Relaxed structures from a DFT study of the etch step (*Ge)2(*GeCl)GeCl → the surface without it + GeCl2(g) (GeCl2 leaving, with its neighbour's Cl; once the site has reacted with 1 Cl2) on bare Ge(100), with buckled dimers (p(2×2))

They can include metastable forms and reference structures, such as a clean host or a free molecule. Learned potentials proposed many of the starting structures, and made any amorphous part.

A slab (Cl2Ge56H16), relaxed in r2SCAN+rVV10 with the first 32 atoms held:
74
Lattice="11.3135 0 0 0 11.3135 0 0 0 25" pbc="T T F"
H 3.683 0.842 6.007
H 9.322 0.855 6
H 4.815 1.974 6.007
H 10.459 1.992 6
H 0.855 3.665 6
H 6.498 3.683 6.007
H 1.992 4.802 6
H 7.63 4.815 6.007
H 3.665 6.511 6
H 9.34 6.498 6.007
H 4.802 7.649 6
H 10.472 7.63 6.007
H 0.842 9.34 6.007
H 6.511 9.322 6
H 1.974 10.472 6.007
H 7.649 10.459 6
Ge 2.828 0 6.938
Ge 8.485 0 6.938
Ge 0 2.828 6.938
Ge 5.657 2.828 6.938
Ge 2.828 5.657 6.938
Ge 8.485 5.657 6.938
Ge 0 8.485 6.938
Ge 5.657 8.485 6.938
Ge 1.414 1.414 8.352
Ge 7.071 1.414 8.352
Ge 4.243 4.243 8.352
Ge 9.899 4.243 8.352
Ge 1.414 7.071 8.352
Ge 7.071 7.071 8.352
Ge 4.243 9.899 8.352
Ge 9.899 9.899 8.352
Ge 11.303 0.003 9.763
Ge 8.515 2.798 9.763
Ge 2.811 2.86 9.762
Ge 0.016 5.639 9.754
Ge 5.629 5.687 9.756
Ge 2.864 8.449 9.769
Ge 8.448 8.513 9.758
Ge 5.673 11.301 9.757
Ge 4.236 1.411 11.1
Ge 7.059 4.237 11.072
Ge 9.892 7.076 11.084
Ge 1.43 9.885 11.103
Ge 9.913 1.402 11.248
Ge 1.417 4.264 11.239
Ge 7.047 9.9 11.245
Ge 4.257 7.067 11.28
Ge 5.628 2.88 12.481
Ge 8.415 5.699 12.454
Ge 11.298 8.482 12.491
Ge 2.838 11.295 12.487
Ge 0.063 2.786 12.677
Ge 2.827 5.643 12.725
Ge 5.643 8.522 12.74
Ge 8.507 11.281 12.685
Ge 6.96 1.378 13.991
Ge 9.925 4.316 13.97
Ge 1.613 1.458 14.083
Ge 4.17 4.061 14.075
Ge 7.22 7.143 14.053
Ge 1.487 7.241 14.074
Ge 9.871 9.758 14.086
Ge 4.099 9.934 14.069
Ge 7.828 3.47 14.804
Ge 0.718 10.626 14.83
Ge 10.618 6.492 14.86
Ge 6.061 5.251 15.114
Ge 4.98 0.602 15.263
Ge 8.862 8.098 15.714
Ge 2.413 8.952 15.665
Ge 3.232 2.44 15.774
Cl 5.818 11.206 17.171
Cl 5.844 5.498 17.273

A slab (Cl2Ge56H16), relaxed in r2SCAN+rVV10 with the first 32 atoms held:
74
Lattice="11.3135 0 0 0 11.3135 0 0 0 25" pbc="T T F"
H 3.683 0.842 6.007
H 9.322 0.855 6
H 4.815 1.974 6.007
H 10.459 1.992 6
H 0.855 3.665 6
H 6.498 3.683 6.007
H 1.992 4.802 6
H 7.63 4.815 6.007
H 3.665 6.511 6
H 9.34 6.498 6.007
H 4.802 7.649 6
H 10.472 7.63 6.007
H 0.842 9.34 6.007
H 6.511 9.322 6
H 1.974 10.472 6.007
H 7.649 10.459 6
Ge 2.828 0 6.938
Ge 8.485 0 6.938
Ge 0 2.828 6.938
Ge 5.657 2.828 6.938
Ge 2.828 5.657 6.938
Ge 8.485 5.657 6.938
Ge 0 8.485 6.938
Ge 5.657 8.485 6.938
Ge 1.414 1.414 8.352
Ge 7.071 1.414 8.352
Ge 4.243 4.243 8.352
Ge 9.899 4.243 8.352
Ge 1.414 7.071 8.352
Ge 7.071 7.071 8.352
Ge 4.243 9.899 8.352
Ge 9.899 9.899 8.352
Ge 11.3 0.008 9.758
Ge 8.524 2.799 9.756
Ge 2.787 2.867 9.765
Ge 0.018 5.64 9.758
Ge 5.655 5.667 9.764
Ge 2.87 8.44 9.754
Ge 8.443 8.526 9.759
Ge 5.658 11.304 9.762
Ge 4.222 1.431 11.096
Ge 7.086 4.213 11.1
Ge 9.872 7.07 11.071
Ge 1.436 9.877 11.077
Ge 9.917 1.407 11.241
Ge 1.403 4.266 11.269
Ge 4.26 7.053 11.251
Ge 7.049 9.919 11.256
Ge 11.304 8.467 12.444
Ge 5.63 2.839 12.481
Ge 8.472 5.685 12.481
Ge 2.815 11.303 12.486
Ge 8.444 0.059 12.69
Ge 11.306 2.828 12.712
Ge 2.865 5.641 12.723
Ge 5.632 8.507 12.708
Ge 7.066 6.991 14.019
Ge 1.496 7.241 14.024
Ge 9.961 9.906 13.968
Ge 1.586 1.5 14.071
Ge 7.093 1.607 14.08
Ge 4.277 4.112 14.058
Ge 9.699 4.16 14.051
Ge 4.095 9.886 14.082
Ge 4.95 0.732 14.84
Ge 10.77 6.194 14.799
Ge 0.782 10.665 14.87
Ge 9.021 7.966 15.133
Ge 6.223 5.037 15.259
Ge 3.285 2.444 15.666
Ge 8.047 3.264 15.746
Ge 2.413 8.905 15.7
Cl 5.476 5.767 17.193
Cl 8.781 8.33 17.268

A slab (Cl2Ge56H16), relaxed in r2SCAN+rVV10 with the first 32 atoms held:
74
Lattice="11.3135 0 0 0 11.3135 0 0 0 25" pbc="T T F"
H 3.683 0.842 6.007
H 9.322 0.855 6
H 4.815 1.974 6.007
H 10.459 1.992 6
H 0.855 3.665 6
H 6.498 3.683 6.007
H 1.992 4.802 6
H 7.63 4.815 6.007
H 3.665 6.511 6
H 9.34 6.498 6.007
H 4.802 7.649 6
H 10.472 7.63 6.007
H 0.842 9.34 6.007
H 6.511 9.322 6
H 1.974 10.472 6.007
H 7.649 10.459 6
Ge 2.828 0 6.938
Ge 8.485 0 6.938
Ge 0 2.828 6.938
Ge 5.657 2.828 6.938
Ge 2.828 5.657 6.938
Ge 8.485 5.657 6.938
Ge 0 8.485 6.938
Ge 5.657 8.485 6.938
Ge 1.414 1.414 8.352
Ge 7.071 1.414 8.352
Ge 4.243 4.243 8.352
Ge 9.899 4.243 8.352
Ge 1.414 7.071 8.352
Ge 7.071 7.071 8.352
Ge 4.243 9.899 8.352
Ge 9.899 9.899 8.352
Ge 11.305 0.011 9.756
Ge 8.524 2.79 9.757
Ge 2.784 2.873 9.764
Ge 0.016 5.641 9.76
Ge 5.646 5.665 9.757
Ge 2.866 8.446 9.757
Ge 8.449 8.521 9.759
Ge 5.661 11.31 9.767
Ge 4.215 1.44 11.099
Ge 7.088 4.226 11.08
Ge 9.887 7.084 11.08
Ge 1.43 9.882 11.08
Ge 9.926 1.403 11.25
Ge 1.397 4.26 11.275
Ge 4.253 7.045 11.25
Ge 7.056 9.914 11.254
Ge 5.668 2.829 12.484
Ge 8.514 5.624 12.45
Ge 0.033 8.458 12.453
Ge 2.826 11.302 12.483
Ge 8.477 0.02 12.697
Ge 11.305 2.824 12.731
Ge 2.832 5.667 12.731
Ge 5.636 8.495 12.697
Ge 9.74 4.22 14.049
Ge 7.127 7.005 13.988
Ge 9.963 9.842 13.991
Ge 1.572 1.455 14.074
Ge 7.112 1.563 14.078
Ge 4.198 4.083 14.074
Ge 1.439 7.233 14.051
Ge 4.093 9.862 14.076
Ge 4.969 0.69 14.849
Ge 6.355 4.871 14.877
Ge 0.783 10.613 14.882
Ge 10.865 6.107 15.158
Ge 9.077 7.891 15.198
Ge 3.273 2.382 15.688
Ge 8.099 3.237 15.702
Ge 2.422 8.874 15.703
Cl 0.02 5.635 17.236
Cl 8.522 8.444 17.231

A slab (Ge55H16), relaxed in r2SCAN+rVV10 with the first 32 atoms held:
71
Lattice="11.3135 0 0 0 11.3135 0 0 0 25" pbc="T T F"
H 3.683 0.842 6.007
H 9.322 0.855 6
H 4.815 1.974 6.007
H 10.459 1.992 6
H 0.855 3.665 6
H 6.498 3.683 6.007
H 1.992 4.802 6
H 7.63 4.815 6.007
H 3.665 6.511 6
H 9.34 6.498 6.007
H 4.802 7.649 6
H 10.472 7.63 6.007
H 0.842 9.34 6.007
H 6.511 9.322 6
H 1.974 10.472 6.007
H 7.649 10.459 6
Ge 2.828 0 6.938
Ge 8.485 0 6.938
Ge 0 2.828 6.938
Ge 5.657 2.828 6.938
Ge 2.828 5.657 6.938
Ge 8.485 5.657 6.938
Ge 0 8.485 6.938
Ge 5.657 8.485 6.938
Ge 1.414 1.414 8.352
Ge 7.071 1.414 8.352
Ge 4.243 4.243 8.352
Ge 9.899 4.243 8.352
Ge 1.414 7.071 8.352
Ge 7.071 7.071 8.352
Ge 4.243 9.899 8.352
Ge 9.899 9.899 8.352
Ge 8.523 2.798 9.758
Ge 2.8 2.86 9.755
Ge 0.023 5.642 9.766
Ge 5.649 5.672 9.759
Ge 2.839 8.467 9.758
Ge 8.444 8.517 9.756
Ge 0.003 11.305 9.775
Ge 5.676 11.292 9.759
Ge 4.242 1.424 11.078
Ge 7.109 4.257 11.099
Ge 9.925 7.13 11.078
Ge 9.894 1.381 11.234
Ge 4.226 7.056 11.224
Ge 1.405 9.848 11.153
Ge 1.416 4.247 11.259
Ge 7.075 9.921 11.261
Ge 2.822 0.026 12.48
Ge 5.636 2.882 12.45
Ge 8.549 5.718 12.489
Ge 11.279 8.468 12.594
Ge 0.002 2.787 12.678
Ge 2.843 5.654 12.723
Ge 5.608 8.518 12.697
Ge 8.574 11.237 12.729
Ge 6.807 6.712 13.848
Ge 7.004 1.403 13.971
Ge 4.283 4.142 14.049
Ge 1.509 1.398 14.069
Ge 9.941 4.367 14.051
Ge 1.35 7.125 14.093
Ge 4.023 9.833 14.086
Ge 9.673 9.56 14.24
Ge 7.76 3.554 14.829
Ge 0.561 10.521 14.752
Ge 4.814 0.705 14.853
Ge 0.551 5.185 15.385
Ge 6.029 5.204 15.613
Ge 2.297 8.899 15.644
Ge 3.185 2.475 15.661

A slab (Ge55H18), relaxed in r2SCAN+rVV10 with the first 32 atoms held:
73
Lattice="11.3135 0 0 0 11.3135 0 0 0 25" pbc="T T F"
H 3.683 0.842 6.007
H 9.322 0.855 6
H 4.815 1.974 6.007
H 10.459 1.992 6
H 0.855 3.665 6
H 6.498 3.683 6.007
H 1.992 4.802 6
H 7.63 4.815 6.007
H 3.665 6.511 6
H 9.34 6.498 6.007
H 4.802 7.648 6
H 10.472 7.63 6.007
H 0.842 9.34 6.007
H 6.511 9.322 6
H 1.974 10.472 6.007
H 7.648 10.459 6
Ge 2.828 0 6.938
Ge 8.485 0 6.938
Ge 0 2.828 6.938
Ge 5.657 2.828 6.938
Ge 2.828 5.657 6.938
Ge 8.485 5.657 6.938
Ge 0 8.485 6.938
Ge 5.657 8.485 6.938
Ge 1.414 1.414 8.352
Ge 7.071 1.414 8.352
Ge 4.243 4.243 8.352
Ge 9.899 4.243 8.352
Ge 1.414 7.071 8.352
Ge 7.071 7.071 8.352
Ge 4.243 9.899 8.352
Ge 9.899 9.899 8.352
Ge 8.524 2.804 9.749
Ge 11.311 -0.001 9.77
Ge 2.808 2.853 9.762
Ge 0.03 5.624 9.766
Ge 5.645 5.678 9.76
Ge 2.826 8.481 9.751
Ge 8.455 8.505 9.756
Ge 5.677 11.292 9.764
Ge 4.23 1.404 11.098
Ge 7.101 4.249 11.088
Ge 9.918 7.094 11.077
Ge 1.397 9.862 11.148
Ge 9.909 1.416 11.228
Ge 4.215 7.074 11.214
Ge 1.421 4.236 11.271
Ge 7.079 9.905 11.255
Ge 5.62 2.895 12.441
Ge 2.782 0.035 12.496
Ge 8.524 5.701 12.493
Ge 11.242 8.482 12.529
Ge 0.043 2.762 12.719
Ge 2.834 5.682 12.716
Ge 5.608 8.516 12.696
Ge 8.536 11.302 12.684
Ge 6.774 6.688 13.856
Ge 7.004 1.457 13.984
Ge 4.296 4.188 14.042
Ge 9.957 4.367 14.046
Ge 1.287 7.137 14.048
Ge 1.474 1.298 14.127
Ge 4.079 9.908 14.069
Ge 10.051 9.95 14.075
H 9.071 8.984 14.811
Ge 4.796 0.799 14.854
Ge 7.782 3.59 14.854
Ge 2.146 9.073 15.342
Ge 0.504 5.247 15.426
Ge 3.155 2.525 15.608
Ge 6.025 5.226 15.653
Ge 0.398 10.929 15.712
H 2.714 8.559 16.684

A slab (Ge55H16), relaxed in r2SCAN+rVV10 with the first 32 atoms held:
71
Lattice="11.3135 0 0 0 11.3135 0 0 0 25" pbc="T T F"
H 3.683 0.842 6.007
H 9.322 0.855 6
H 4.815 1.974 6.007
H 10.459 1.992 6
H 0.855 3.665 6
H 6.498 3.683 6.007
H 1.992 4.802 6
H 7.63 4.815 6.007
H 3.665 6.511 6
H 9.34 6.498 6.007
H 4.802 7.648 6
H 10.472 7.63 6.007
H 0.842 9.34 6.007
H 6.511 9.322 6
H 1.974 10.472 6.007
H 7.648 10.459 6
Ge 2.828 0 6.938
Ge 8.485 0 6.938
Ge 0 2.828 6.938
Ge 5.657 2.828 6.938
Ge 2.828 5.657 6.938
Ge 8.485 5.657 6.938
Ge 0 8.485 6.938
Ge 5.657 8.485 6.938
Ge 1.414 1.414 8.352
Ge 7.071 1.414 8.352
Ge 4.243 4.243 8.352
Ge 9.899 4.243 8.352
Ge 1.414 7.071 8.352
Ge 7.071 7.071 8.352
Ge 4.243 9.899 8.352
Ge 9.899 9.899 8.352
Ge 8.506 2.813 9.74
Ge 11.304 0.005 9.768
Ge 2.801 2.857 9.762
Ge 0.028 5.635 9.764
Ge 5.636 5.683 9.768
Ge 2.867 8.442 9.759
Ge 8.455 8.512 9.754
Ge 5.673 11.293 9.768
Ge 4.232 1.417 11.1
Ge 7.083 4.243 11.085
Ge 9.895 7.079 11.078
Ge 1.438 9.873 11.1
Ge 9.912 1.445 11.22
Ge 1.424 4.256 11.268
Ge 4.242 7.059 11.283
Ge 7.058 9.887 11.26
Ge 2.789 0.021 12.489
Ge 5.599 2.899 12.464
Ge 8.481 5.696 12.475
Ge 11.275 8.481 12.499
Ge 8.482 0.028 12.669
Ge 0.019 2.806 12.707
Ge 2.824 5.657 12.763
Ge 5.699 8.449 12.754
Ge 10.312 10.231 13.885
Ge 6.999 1.48 14.032
Ge 4.121 9.879 14.041
Ge 1.453 1.324 14.072
Ge 4.286 4.162 14.108
Ge 9.917 4.335 14.054
Ge 7.141 6.908 14.11
Ge 1.259 7.088 14.086
Ge 4.814 0.756 14.853
Ge 7.714 3.656 14.851
Ge 10.379 6.501 15.141
Ge 2.125 9.087 15.25
Ge 3.165 2.45 15.628
Ge 6.018 5.266 15.681
Ge 0.406 10.957 15.732
